Relaxed structures: MgI2 on GaS

In the stack, the two sheets are strained by up to about 3% to share a cell.

The stack (Ga8I6Mg3S8), relaxed in r2SCAN+rVV10:
25
Lattice="7.1738 0 0 -3.5869 6.2127 0 0 0 25.6004" pbc="T T F"
S 0 2.07 7.006
S 3.587 2.07 7.005
S -1.794 5.176 7.005
S 1.793 5.177 7.005
Ga 3.586 0 8.078
Ga 1.794 3.106 8.078
Ga 5.38 3.105 8.078
Ga 3.587 6.212 8.077
Ga 3.586 0 10.519
Ga 1.795 3.106 10.519
Ga 5.379 3.105 10.519
Ga 3.587 6.211 10.518
S 0.005 2.069 11.585
S 3.587 2.071 11.597
S -1.796 5.173 11.593
S 1.79 5.18 11.59
I 2.703 0.172 15.247
I -0.892 2.242 15.255
I 2.705 4.308 15.25
Mg 0.314 0.179 16.917
Mg 3.894 2.237 16.933
Mg 0.313 4.322 16.917
I 5.093 0.168 18.603
I 1.504 2.241 18.603
I -2.081 4.313 18.603
